Relaxed structures: P-3m1 ZrS2(0001) on Fm-3m BaF2(111)

4 cells of ZrS2(0001) on 3 of BaF2(111), with [2-1-10] along [1-21]; the film is strained by +2.5% and +2.5% in the plane and −1.3% along its normal. The learned potential PET-MAD placed the film on the substrate, for up to three pairs of terminations. DFT then relaxed up to 6 Å on each side of the interface, with the rest of the substrate held and the rest of the film rigid, and the same atoms of each slab alone.

The interface (18 Ba, 36 F, 32 S and 16 Zr atoms), relaxed in r2SCAN+rVV10:
102
Lattice="0 7.5386 0 -6.5286 -3.7693 0 0 0 56" pbc="T T F"
F -4.352 -0.002 6.9
F -2.176 3.768 6.9
F 0 7.537 6.9
Ba -2.179 1.251 7.725
Ba -4.355 5.02 7.725
Ba -0.003 5.02 7.725
F -4.353 2.509 8.632
F -0.001 2.509 8.632
F -2.177 6.278 8.632
F -4.352 -2.511 10.369
F -6.528 1.258 10.369
F -2.175 1.258 10.369
Ba -2.181 -1.257 11.279
Ba -4.357 2.512 11.279
Ba -0.004 2.512 11.279
F -4.352 0 12.18
F 0 0 12.18
F -2.176 3.769 12.18
F -2.176 -1.256 13.957
F -4.352 2.513 13.957
F 0 2.513 13.957
Ba -4.352 0 14.845
Ba 0 0 14.845
Ba -2.176 3.769 14.845
F -4.352 -2.513 15.734
F -2.176 1.256 15.734
F 0 5.026 15.734
F -4.352 0 17.51
F 0 0 17.51
F -2.176 3.769 17.51
Ba -4.352 -2.513 18.399
Ba -2.176 1.256 18.399
Ba 0 5.026 18.399
F -2.176 -1.256 19.287
F -4.352 2.513 19.287
F 0 2.513 19.287
F -4.352 -2.513 21.064
F -2.176 1.256 21.064
F 0 5.026 21.064
Ba -6.526 -1.259 21.956
Ba -2.176 -1.253 21.956
Ba -4.355 2.511 21.956
F -4.352 -0.001 22.88
F -6.528 3.769 22.88
F -2.176 3.77 22.856
F -6.513 -1.266 24.599
F -2.174 -1.245 24.602
F -4.365 2.505 24.601
Ba -4.353 -0.005 25.511
Ba -6.523 3.767 25.512
Ba -2.176 3.77 25.481
F -2.172 1.281 26.277
F -4.334 5.014 26.309
F -0.017 5.006 26.3
S -5.587 -1.665 29.039
S -5.567 2.126 29.049
S -2.316 3.991 29.036
S -2.307 0.217 29.058
Zr -3.401 -1.655 30.434
Zr -3.402 2.106 30.445
Zr -0.133 3.992 30.423
Zr -0.136 0.223 30.463
S -4.494 0.222 31.834
S -1.223 2.12 31.842
S -4.48 3.997 31.847
S -1.226 5.867 31.839
S -5.579 -1.658 34.834
S -2.315 0.226 34.834
S -5.579 2.111 34.834
S -2.315 3.996 34.834
Zr -3.403 -1.657 36.234
Zr -0.139 0.228 36.234
Zr -3.403 2.112 36.234
Zr -0.139 3.997 36.234
S -4.493 0.227 37.635
S -1.229 2.112 37.635
S -4.493 3.996 37.635
S -1.229 5.881 37.635
S -5.579 -1.658 40.612
S -2.315 0.226 40.612
S -5.579 2.111 40.612
S -2.315 3.996 40.612
Zr -3.403 -1.657 42.013
Zr -0.139 0.228 42.013
Zr -3.403 2.112 42.013
Zr -0.139 3.997 42.013
S -4.493 0.227 43.413
S -1.229 2.112 43.413
S -4.493 3.996 43.413
S -1.229 5.881 43.413
S -5.583 -1.651 46.351
S -2.318 0.233 46.351
S -5.583 2.118 46.351
S -2.318 4.003 46.351
Zr -3.409 -1.658 47.748
Zr -0.144 0.227 47.748
Zr -3.409 2.112 47.748
Zr -0.144 3.996 47.748
S -4.493 0.234 49.144
S -1.229 2.119 49.144
S -4.493 4.003 49.144
S -1.229 5.888 49.144

The strained slab of P-3m1 ZrS2(0001) alone (32 S and 16 Zr atoms), relaxed in r2SCAN+rVV10:
48
Lattice="0 7.5386 0 -6.5286 -3.7693 0 0 0 33.6" pbc="T T F"
S -5.577 -1.657 6.783
S -2.312 0.228 6.783
S -5.577 2.113 6.783
S -2.312 3.998 6.783
Zr -3.397 -1.66 8.18
Zr -0.133 0.225 8.18
Zr -3.397 2.11 8.18
Zr -0.133 3.994 8.18
S -4.488 0.228 9.577
S -1.224 2.113 9.577
S -4.488 3.997 9.577
S -1.224 5.882 9.577
S -5.575 -1.657 12.507
S -2.311 0.228 12.507
S -5.575 2.113 12.507
S -2.311 3.997 12.507
Zr -3.399 -1.656 13.907
Zr -0.135 0.229 13.907
Zr -3.399 2.114 13.907
Zr -0.135 3.998 13.907
S -4.489 0.228 15.308
S -1.225 2.113 15.308
S -4.489 3.998 15.308
S -1.225 5.882 15.308
S -5.575 -1.657 18.285
S -2.311 0.228 18.285
S -5.575 2.113 18.285
S -2.311 3.997 18.285
Zr -3.399 -1.656 19.686
Zr -0.135 0.229 19.686
Zr -3.399 2.114 19.686
Zr -0.135 3.998 19.686
S -4.489 0.228 21.086
S -1.225 2.113 21.086
S -4.489 3.998 21.086
S -1.225 5.882 21.086
S -5.579 -1.65 24.024
S -2.315 0.235 24.024
S -5.579 2.119 24.024
S -2.315 4.004 24.024
Zr -3.405 -1.656 25.421
Zr -0.141 0.228 25.421
Zr -3.405 2.113 25.421
Zr -0.141 3.998 25.421
S -4.489 0.236 26.817
S -1.225 2.12 26.817
S -4.489 4.005 26.817
S -1.225 5.889 26.817
